Relaxed structures from a DFT study of CH3N(CH2)CH2CH2N(CH3)CH3 adsorbed on Si-terminated CoSi2(111)

They can include metastable forms and reference structures, such as a clean host or a free molecule. Learned potentials proposed many of the starting structures, and made any amorphous part.

A slab (C6Co36H15N2Si72), relaxed in rev-vdW-DF2 with the first 54 atoms held:
131
Lattice="11.3475 0 0 -5.6737 9.8272 0 0 0 27.5" pbc="T T F"
Si 0 2.184 6
Si 3.783 2.184 6
Si 7.565 2.184 6
Si -1.891 5.46 6
Si 1.891 5.46 6
Si 5.674 5.46 6
Si -3.782 8.735 6
Si 0 8.735 6
Si 3.783 8.735 6
Co 1.891 1.092 6.772
Co 5.674 1.092 6.772
Co 9.456 1.092 6.772
Co 0 4.368 6.772
Co 3.783 4.368 6.772
Co 7.565 4.368 6.772
Co -1.891 7.643 6.772
Co 1.891 7.643 6.772
Co 5.674 7.643 6.772
Si 0 0 7.544
Si 3.783 0 7.544
Si 7.565 0 7.544
Si -1.891 3.276 7.544
Si 1.891 3.276 7.544
Si 5.674 3.276 7.544
Si -3.783 6.552 7.544
Si 0 6.552 7.544
Si 3.783 6.552 7.544
Si 1.891 1.092 9.088
Si 5.674 1.092 9.088
Si 9.456 1.092 9.088
Si 0 4.368 9.088
Si 3.783 4.368 9.088
Si 7.565 4.368 9.088
Si -1.891 7.643 9.088
Si 1.891 7.643 9.088
Si 5.674 7.643 9.088
Co 0 0 9.861
Co 3.783 0 9.861
Co 7.565 0 9.861
Co -1.891 3.276 9.861
Co 1.891 3.276 9.861
Co 5.674 3.276 9.861
Co -3.783 6.552 9.861
Co 0 6.552 9.861
Co 3.783 6.552 9.861
Si 0 2.184 10.633
Si 3.783 2.184 10.633
Si 7.565 2.184 10.633
Si -1.891 5.46 10.633
Si 1.891 5.46 10.633
Si 5.674 5.46 10.633
Si -3.782 8.735 10.633
Si 0 8.735 10.633
Si 3.783 8.735 10.633
Si 3.809 0.004 12.197
Si -1.856 3.259 12.181
Si 1.923 3.261 12.193
Si 5.697 3.264 12.182
Si -3.766 6.528 12.193
Si 0.047 6.515 12.195
Si 3.801 6.533 12.19
Si -5.647 9.815 12.19
Si 1.917 9.808 12.183
Co 0.029 2.171 12.938
Co 7.594 2.167 12.922
Co -1.856 5.441 12.929
Co -3.757 8.724 12.936
Co 0.024 8.708 12.919
Co 3.804 8.723 12.927
Co 3.807 2.197 12.977
Co 1.935 5.427 12.97
Co 5.671 5.442 12.954
Si 1.91 1.085 13.718
Si 5.698 1.078 13.666
Si 9.482 1.085 13.695
Si 0.019 4.349 13.729
Si 7.583 4.351 13.662
Si -1.873 7.625 13.693
Si 1.912 7.626 13.704
Si 5.689 7.635 13.701
Si 3.805 4.357 13.817
Si 7.607 2.155 15.231
Si -1.87 5.433 15.247
Si -3.773 8.731 15.249
Si 0.013 8.703 15.223
Si 3.788 8.752 15.224
Si 0.009 2.171 15.256
Si 3.796 2.208 15.307
Si 1.932 5.416 15.293
Si 5.676 5.452 15.264
Co 5.684 1.055 15.941
Co 7.568 4.354 15.935
Co 1.912 1.092 16.028
Co 9.473 1.095 16.004
Co 0.004 4.347 16.048
Co -1.881 7.621 15.997
Co 1.89 7.625 16.007
Co 5.675 7.639 16.005
Co 3.849 4.374 16.301
Si -3.773 6.541 16.624
Si 3.771 6.647 16.649
Si -1.877 9.791 16.64
Si 5.772 3.182 16.657
Si 1.854 3.252 16.713
Si -0.004 6.547 16.676
Si -5.667 9.819 16.677
Si 1.899 9.817 16.656
Si 9.422 3.28 16.776
C 4.536 4.484 18.273
H 5.073 5.426 18.464
N 5.543 3.37 18.576
H 7.63 1.937 18.684
H 3.973 1.976 18.74
H 7.103 4.725 18.718
N 9.233 3.254 18.935
H -0.14 2.504 19.013
H 3.705 4.401 18.988
H -2.353 5.373 18.991
H 9.927 1.262 19.084
H 5.549 1.375 19.308
C 4.888 2.251 19.282
C 7.868 2.789 19.346
C 6.759 3.852 19.287
H -0.708 4.777 19.267
C -1.129 2.261 19.429
C -1.766 4.585 19.482
H 4.629 2.576 20.304
H 6.454 4.182 20.296
H 7.953 2.39 20.373
H -1.092 2.291 20.532
H -1.937 4.605 20.573

A slab (C6Co36H15N2Si72), relaxed in rev-vdW-DF2 with the first 54 atoms held:
131
Lattice="11.3475 0 0 -5.6737 9.8272 0 0 0 27.5" pbc="T T F"
Si 0 2.184 6
Si 3.783 2.184 6
Si 7.565 2.184 6
Si -1.891 5.46 6
Si 1.891 5.46 6
Si 5.674 5.46 6
Si -3.782 8.735 6
Si 0 8.735 6
Si 3.783 8.735 6
Co 1.891 1.092 6.772
Co 5.674 1.092 6.772
Co 9.456 1.092 6.772
Co 0 4.368 6.772
Co 3.783 4.368 6.772
Co 7.565 4.368 6.772
Co -1.891 7.643 6.772
Co 1.891 7.643 6.772
Co 5.674 7.643 6.772
Si 0 0 7.544
Si 3.783 0 7.544
Si 7.565 0 7.544
Si -1.891 3.276 7.544
Si 1.891 3.276 7.544
Si 5.674 3.276 7.544
Si -3.783 6.552 7.544
Si 0 6.552 7.544
Si 3.783 6.552 7.544
Si 1.891 1.092 9.088
Si 5.674 1.092 9.088
Si 9.456 1.092 9.088
Si 0 4.368 9.088
Si 3.783 4.368 9.088
Si 7.565 4.368 9.088
Si -1.891 7.643 9.088
Si 1.891 7.643 9.088
Si 5.674 7.643 9.088
Co 0 0 9.861
Co 3.783 0 9.861
Co 7.565 0 9.861
Co -1.891 3.276 9.861
Co 1.891 3.276 9.861
Co 5.674 3.276 9.861
Co -3.783 6.552 9.861
Co 0 6.552 9.861
Co 3.783 6.552 9.861
Si 0 2.184 10.633
Si 3.783 2.184 10.633
Si 7.565 2.184 10.633
Si -1.891 5.46 10.633
Si 1.891 5.46 10.633
Si 5.674 5.46 10.633
Si -3.782 8.735 10.633
Si 0 8.735 10.633
Si 3.783 8.735 10.633
Si -1.858 3.26 12.195
Si 1.917 3.256 12.188
Si 5.7 3.263 12.184
Si -3.733 6.536 12.194
Si 0.035 6.529 12.195
Si 3.795 6.526 12.193
Si -5.642 9.821 12.195
Si -1.856 9.807 12.186
Si 1.921 9.808 12.189
Co 3.81 2.163 12.925
Co 7.587 2.168 12.922
Co 5.707 5.454 12.921
Co -3.746 8.727 12.931
Co 0.033 8.717 12.932
Co 3.807 8.717 12.934
Co 0.024 2.182 12.96
Co -1.845 5.437 12.957
Co 1.899 5.428 12.974
Si 1.917 1.091 13.715
Si 5.695 1.075 13.699
Si 9.474 1.077 13.703
Si 3.808 4.353 13.683
Si 7.588 4.356 13.694
Si -1.863 7.635 13.709
Si 1.917 7.624 13.718
Si 5.698 7.637 13.69
Si 0.024 4.349 13.802
Si 3.831 2.171 15.231
Si 7.559 2.164 15.217
Si 5.697 5.472 15.234
Si 0.04 8.729 15.241
Si -3.75 8.757 15.242
Si 0.022 2.176 15.271
Si -1.839 5.438 15.271
Si 1.889 5.418 15.313
Si 3.801 8.723 15.257
Co 1.919 1.121 16.029
Co 5.697 1.073 16.011
Co 9.466 1.084 16.004
Co 3.827 4.374 15.964
Co 7.577 4.375 15.991
Co -1.865 7.643 16.013
Co 1.93 7.609 16.026
Co 5.703 7.656 15.985
Co 0.007 4.307 16.247
Si 9.362 3.229 16.626
Si -3.763 6.562 16.627
Si 3.798 0.004 16.698
Si 2.024 3.27 16.743
Si 5.693 3.268 16.658
Si 0.007 6.597 16.665
Si -5.652 9.825 16.67
Si 1.905 9.811 16.693
Si 3.851 6.544 16.764
C 0.122 3.695 18.227
H 1.696 5.692 18.341
H -0.257 2.67 18.372
N 1.581 3.637 18.644
H 4.027 4.337 18.89
H -0.412 4.366 18.922
H 5.978 5.62 18.913
N 4.019 6.413 18.993
H 5.887 7.397 19.046
C 1.982 4.978 19.131
H 1.555 1.615 19.218
H 3.778 8.49 19.212
H 2.26 7.573 19.274
C 3.465 5.111 19.439
C 5.442 6.455 19.387
C 1.866 2.58 19.638
C 3.312 7.567 19.586
H 2.946 2.538 19.84
H 1.358 5.205 20.015
H 3.669 4.997 20.521
H 5.525 6.37 20.486
H 1.313 2.79 20.569
H 3.387 7.535 20.688

A slab (C6Co36H15N2Si72), relaxed in rev-vdW-DF2 with the first 54 atoms held:
131
Lattice="11.3475 0 0 -5.6737 9.8272 0 0 0 27.5" pbc="T T F"
Si 0 2.184 6
Si 3.783 2.184 6
Si 7.565 2.184 6
Si -1.891 5.46 6
Si 1.891 5.46 6
Si 5.674 5.46 6
Si -3.782 8.735 6
Si 0 8.735 6
Si 3.783 8.735 6
Co 1.891 1.092 6.772
Co 5.674 1.092 6.772
Co 9.456 1.092 6.772
Co 0 4.368 6.772
Co 3.783 4.368 6.772
Co 7.565 4.368 6.772
Co -1.891 7.643 6.772
Co 1.891 7.643 6.772
Co 5.674 7.643 6.772
Si 0 0 7.544
Si 3.783 0 7.544
Si 7.565 0 7.544
Si -1.891 3.276 7.544
Si 1.891 3.276 7.544
Si 5.674 3.276 7.544
Si -3.783 6.552 7.544
Si 0 6.552 7.544
Si 3.783 6.552 7.544
Si 1.891 1.092 9.088
Si 5.674 1.092 9.088
Si 9.456 1.092 9.088
Si 0 4.368 9.088
Si 3.783 4.368 9.088
Si 7.565 4.368 9.088
Si -1.891 7.643 9.088
Si 1.891 7.643 9.088
Si 5.674 7.643 9.088
Co 0 0 9.861
Co 3.783 0 9.861
Co 7.565 0 9.861
Co -1.891 3.276 9.861
Co 1.891 3.276 9.861
Co 5.674 3.276 9.861
Co -3.783 6.552 9.861
Co 0 6.552 9.861
Co 3.783 6.552 9.861
Si 0 2.184 10.633
Si 3.783 2.184 10.633
Si 7.565 2.184 10.633
Si -1.891 5.46 10.633
Si 1.891 5.46 10.633
Si 5.674 5.46 10.633
Si -3.782 8.735 10.633
Si 0 8.735 10.633
Si 3.783 8.735 10.633
Si -1.858 3.259 12.195
Si 1.923 3.259 12.192
Si 5.701 3.261 12.192
Si -3.757 6.534 12.178
Si 0.029 6.533 12.192
Si 3.817 6.529 12.188
Si -5.639 9.807 12.194
Si -1.864 9.81 12.191
Si 1.928 9.81 12.188
Co 0.032 2.168 12.943
Co 3.805 2.168 12.94
Co 7.593 2.167 12.931
Co 1.917 5.442 12.944
Co -3.755 8.719 12.949
Co 0.034 8.726 12.922
Co 3.813 8.718 12.931
Co -1.866 5.441 12.951
Co 5.701 5.441 12.96
Si 1.914 1.075 13.717
Si 5.694 1.082 13.7
Si 9.48 1.076 13.7
Si 0.022 4.355 13.71
Si 3.803 4.359 13.716
Si 7.586 4.354 13.701
Si -1.866 7.633 13.681
Si 1.919 7.63 13.692
Si 5.695 7.627 13.707
Si 7.589 2.17 15.236
Si 0.036 8.73 15.226
Si 0.028 2.168 15.258
Si 3.794 2.179 15.252
Si -1.881 5.46 15.28
Si 1.916 5.455 15.267
Si 5.694 5.459 15.297
Si -3.768 8.706 15.28
Si 3.809 8.714 15.253
Co 1.911 1.075 16.027
Co 5.691 1.083 16.004
Co 9.475 1.077 16
Co 7.583 4.348 15.993
Co 0.016 4.359 16.014
Co 3.791 4.376 16.023
Co 1.924 7.637 15.988
Co 5.68 7.628 16.002
Co -1.849 7.655 15.956
Si 7.575 0.003 16.637
Si -1.869 3.253 16.643
Si 5.672 3.254 16.635
Si 0.027 6.56 16.644
Si 1.904 3.267 16.676
Si -1.867 9.82 16.668
Si 5.679 9.811 16.676
Si -3.742 6.544 16.772
Si 3.789 6.566 16.815
H 5.745 5.162 18.402
C -3.41 6.727 18.755
H -2.32 6.672 18.882
H -3.718 7.769 18.946
H 7.986 3.907 18.966
N 3.696 6.717 19.021
H 1.948 7.908 18.977
H 3.483 8.822 18.972
H 1.945 5.552 19.115
H 5.54 7.673 19.07
H 3.452 4.616 19.216
C 5.893 5.57 19.429
C 2.963 7.948 19.39
C 2.96 5.542 19.537
C 5.064 6.831 19.596
N 7.306 5.807 19.666
C 8.032 4.563 19.864
H -2.259 4.777 20.077
H 5.559 4.79 20.13
H 2.922 8.035 20.49
H 2.902 5.584 20.639
H 7.597 4.016 20.714
H 4.978 7.093 20.668

A slab (C6Co36H15N2Si72), relaxed in rev-vdW-DF2 with the first 54 atoms held:
131
Lattice="11.3475 0 0 -5.6737 9.8272 0 0 0 27.5" pbc="T T F"
Si 0 2.184 6
Si 3.783 2.184 6
Si 7.565 2.184 6
Si -1.891 5.46 6
Si 1.891 5.46 6
Si 5.674 5.46 6
Si -3.782 8.735 6
Si 0 8.735 6
Si 3.783 8.735 6
Co 1.891 1.092 6.772
Co 5.674 1.092 6.772
Co 9.456 1.092 6.772
Co 0 4.368 6.772
Co 3.783 4.368 6.772
Co 7.565 4.368 6.772
Co -1.891 7.643 6.772
Co 1.891 7.643 6.772
Co 5.674 7.643 6.772
Si 0 0 7.544
Si 3.783 0 7.544
Si 7.565 0 7.544
Si -1.891 3.276 7.544
Si 1.891 3.276 7.544
Si 5.674 3.276 7.544
Si -3.783 6.552 7.544
Si 0 6.552 7.544
Si 3.783 6.552 7.544
Si 1.891 1.092 9.088
Si 5.674 1.092 9.088
Si 9.456 1.092 9.088
Si 0 4.368 9.088
Si 3.783 4.368 9.088
Si 7.565 4.368 9.088
Si -1.891 7.643 9.088
Si 1.891 7.643 9.088
Si 5.674 7.643 9.088
Co 0 0 9.861
Co 3.783 0 9.861
Co 7.565 0 9.861
Co -1.891 3.276 9.861
Co 1.891 3.276 9.861
Co 5.674 3.276 9.861
Co -3.783 6.552 9.861
Co 0 6.552 9.861
Co 3.783 6.552 9.861
Si 0 2.184 10.633
Si 3.783 2.184 10.633
Si 7.565 2.184 10.633
Si -1.891 5.46 10.633
Si 1.891 5.46 10.633
Si 5.674 5.46 10.633
Si -3.782 8.735 10.633
Si 0 8.735 10.633
Si 3.783 8.735 10.633
Si -1.862 3.257 12.192
Si 1.925 3.268 12.191
Si 5.705 3.259 12.19
Si -3.75 6.535 12.191
Si 0.034 6.539 12.179
Si 3.808 6.537 12.193
Si -5.657 9.811 12.188
Si -1.851 9.809 12.191
Si 1.918 9.812 12.189
Co 0.03 2.167 12.923
Co 3.815 2.168 12.939
Co 7.589 2.171 12.946
Co -1.862 5.441 12.946
Co 5.703 5.446 12.937
Co -3.764 8.728 12.92
Co 3.8 8.72 12.945
Co 1.919 5.454 12.96
Co 0.038 8.721 12.964
Si 1.914 1.084 13.697
Si 5.702 1.078 13.719
Si 9.475 1.08 13.701
Si 0.025 4.354 13.692
Si 3.806 4.356 13.702
Si 7.587 4.355 13.706
Si -1.873 7.636 13.663
Si 1.912 7.636 13.734
Si 5.691 7.634 13.698
Si 0.02 2.17 15.227
Si 3.812 2.166 15.249
Si 5.701 5.451 15.245
Si -3.784 8.74 15.226
Si 7.587 2.168 15.269
Si -1.862 5.452 15.27
Si 1.907 5.46 15.287
Si 0.02 8.711 15.303
Si 3.787 8.732 15.266
Co -1.917 7.649 15.926
Co 1.907 1.089 16.003
Co 5.706 1.071 16.03
Co 9.476 1.081 15.999
Co 0.026 4.346 15.98
Co 3.804 4.353 16.001
Co 7.587 4.361 16.013
Co 5.685 7.645 16
Co 1.905 7.647 16.053
Si 3.824 6.53 16.641
Si -1.89 9.825 16.65
Si 0.022 0.003 16.651
Si -1.865 3.262 16.654
Si 1.908 3.26 16.654
Si 5.684 3.275 16.655
Si -0.041 6.539 16.736
Si -3.784 6.553 16.655
Si 7.604 0.029 16.805
H 2.069 7.429 18.499
C -0.514 6.651 18.703
H 7.874 2.248 18.838
H -1.23 5.827 18.847
H -1.062 7.596 18.79
N 7.695 0.144 18.987
H 1.601 4.856 18.963
H 3.817 8.823 19.05
H 9.705 0.759 19.105
H 6.211 1.646 19.103
H 0.124 9.119 19.052
C 7.265 1.507 19.375
C 1.583 7.56 19.508
C 3.409 9.756 19.46
C 1.075 8.994 19.593
N 0.543 6.572 19.669
C 1.069 5.229 19.863
H 0.241 4.538 20.075
H 2.357 7.374 20.269
H 7.393 1.638 20.463
H 0.901 9.277 20.648
H 3.423 9.722 20.564
H 1.768 5.225 20.712
